Relaxed surfaces of Zn7Mg4Al10 (P-3)

Miller indices refer to the conventional cell with roughly a = 5.0 Å, c = 15.6 Å. A slab's termination, or an adsorbate's site, needn't be the most stable one. Unless it was free, the lattice is the bulk crystal's, which may come from another functional.

A (0001) slab (10 Al, 4 Mg and 7 Zn atoms), relaxed in r2SCAN with the first 9 atoms held:
21
Lattice="5.0633 0 0 -2.5316 4.3849 0 0 0 28.2186" pbc="T T F"
Mg 0 2.923 11.578
Al 0 0 12.143
Al 2.532 1.462 12.152
Al -0.819 1.487 14.331
Al 1.653 2.932 14.331
Al -0.834 4.351 14.331
Al 3.366 0.034 16.586
Al 0.878 1.453 16.586
Al 3.351 2.898 16.586
Mg 2.532 1.462 7.257
Zn 0 0 7.573
Mg 0 2.923 8.224
Zn 3.776 0.704 9.846
Zn 1.254 0.763 9.846
Zn 2.565 2.918 9.846
Al 0 0 18.764
Al 0 2.923 18.764
Mg 2.532 1.462 19.598
Zn -0.034 1.46 21.086
Zn 1.285 3.625 21.086
Zn -1.25 3.685 21.086

A (0001) slab (10 Al, 4 Mg and 7 Zn atoms), relaxed in r2SCAN with the first 9 atoms held:
21
Lattice="5.0633 0 0 -2.5316 4.3849 0 0 0 28.0554" pbc="T T F"
Zn 3.769 0.709 11.415
Zn 1.261 0.766 11.415
Zn 2.565 2.91 11.415
Mg 0 2.923 13.135
Al 0 0 13.7
Al 2.532 1.462 13.709
Al -0.819 1.487 15.888
Al 1.653 2.932 15.888
Al -0.834 4.351 15.888
Zn -0.001 1.472 7.071
Zn -1.256 3.65 7.071
Zn 1.257 3.648 7.071
Mg 2.532 1.462 8.554
Zn 0 0 9.259
Mg 0 2.923 9.829
Al 3.379 0.02 18.156
Al 0.859 1.448 18.156
Al 3.356 2.917 18.156
Al 0 0 20.43
Al 0 2.923 20.423
Mg 2.532 1.462 20.682

A (10-10) slab (30 Al, 12 Mg and 21 Zn atoms), relaxed in r2SCAN:
63
Lattice="5.0633 0 0 0 15.4552 0 0 0 26.0643" pbc="T T F"
Zn 2.447 13.156 6.934
Mg 5.056 14.78 7.055
Mg 4.967 11.603 7.153
Al 0.095 4.452 7.285
Al 1.658 6.648 7.44
Al 3.35 8.812 7.476
Zn 3.851 2.107 7.589
Zn 1.264 2.116 7.708
Zn 2.539 15.44 8.281
Al 2.604 4.314 8.553
Al 0.765 8.885 8.721
Al 2.452 11.082 8.651
Al 4.216 6.549 8.836
Zn 3.798 13.372 9.283
Zn 1.265 13.397 9.373
Mg 0.023 0.557 9.961
Zn 2.599 2.039 10.01
Mg 0.052 3.755 10.105
Al 5.047 11.105 10.136
Al 1.659 6.555 10.199
Al 3.321 8.895 10.248
Al 2.567 4.357 11.538
Mg 2.534 14.9 11.545
Al 4.254 6.591 11.602
Al 0.863 8.872 11.589
Mg 2.511 11.67 11.583
Zn 5.028 13.357 11.554
Zn 1.288 2.079 12.227
Zn 3.796 2.079 12.257
Zn 0 0 13.032
Al 0.014 4.373 13.016
Al 1.705 6.571 13.048
Al 3.358 8.884 13.016
Al 5.049 11.082 13.048
Zn 1.267 13.376 13.807
Zn 3.775 13.376 13.838
Mg 2.53 0.555 14.519
Zn 0.035 2.098 14.51
Mg 2.552 3.785 14.481
Al 4.201 6.583 14.475
Al 0.81 8.864 14.463
Al 2.496 11.099 14.526
Al 1.742 6.56 15.817
Al 0.016 4.35 15.928
Al 3.404 8.9 15.865
Mg 5.012 11.7 15.96
Zn 2.464 13.416 16.055
Mg 5.04 14.898 16.103
Zn 3.799 2.058 16.691
Zn 1.266 2.083 16.782
Al 0.847 8.907 17.228
Al 4.298 6.57 17.343
Al 2.611 4.373 17.413
Al 2.459 11.141 17.511
Zn 2.524 0.015 17.783
Zn 3.799 13.339 18.356
Zn 1.213 13.348 18.476
Al 1.713 6.643 18.588
Al 3.406 8.807 18.624
Al 4.968 11.004 18.78
Mg 0.097 3.852 18.911
Mg 0.008 0.675 19.009
Zn 2.616 2.299 19.13

A (10-11) slab (30 Al, 12 Mg and 21 Zn atoms), relaxed in r2SCAN:
63
Lattice="5.0633 0 0 2.5316 16.0652 0 0 0 27.6694" pbc="T T F"
Mg 5.092 10.345 7.29
Zn 2.548 11.783 7.386
Mg 5.063 13.362 7.926
Al 5.905 7.255 8.125
Al 2.544 9.34 8.469
Al 1.688 4.731 8.808
Zn 3.8 15.891 9.148
Zn 6.278 15.883 9.191
Al 2.509 2.203 9.277
Zn 2.525 13.66 9.28
Al 3.341 6.909 9.43
Zn 3.801 11.433 9.78
Zn 6.343 11.387 9.785
Al 4.201 4.372 10.048
Al 5.035 9.022 9.997
Al 5.037 1.802 10.538
Al 5.924 6.512 10.829
Mg 5.062 13.82 11.016
Zn 2.538 15.281 11.414
Al 1.676 3.854 11.461
Mg 2.526 9.194 11.506
Mg 2.523 0.836 11.901
Zn 5.051 10.839 11.92
Al 3.345 6.154 12.13
Mg 2.528 12.327 12.267
Al 4.182 3.547 12.757
Al 5.07 8.258 12.789
Al 5.047 1.039 13.462
Al 5.876 5.726 13.525
Zn 6.323 14.707 13.547
Zn 3.762 14.692 13.582
Zn 5.063 12.475 13.835
Al 1.719 3.158 14.144
Zn 3.804 10.242 14.122
Zn 6.364 10.257 14.088
Al 2.548 7.845 14.208
Al 2.525 0.626 14.881
Al 3.413 5.337 14.913
Mg 2.535 12.622 15.402
Al 4.25 2.73 15.539
Zn 5.076 14.11 15.749
Mg 5.072 8.048 15.768
Al 0.855 5.03 16.209
Mg 2.538 15.756 16.163
Zn 2.525 9.668 16.256
Mg 5.065 11.129 16.654
Al 1.671 2.372 16.841
Al 2.558 7.082 17.131
Al 3.394 4.512 17.622
Al 5.092 15.927 17.672
Zn 6.326 13.516 17.889
Zn 3.783 13.563 17.884
Al 4.254 1.975 18.239
Al 5.086 6.681 18.392
Zn 2.539 11.29 18.389
Zn 3.849 9.066 18.479
Zn 6.327 9.059 18.521
Al 0.844 4.153 18.861
Al 2.519 15.609 19.2
Al 1.69 1.629 19.544
Mg 5.064 11.587 19.743
Zn 2.515 13.166 20.284
Mg 5.034 14.604 20.379
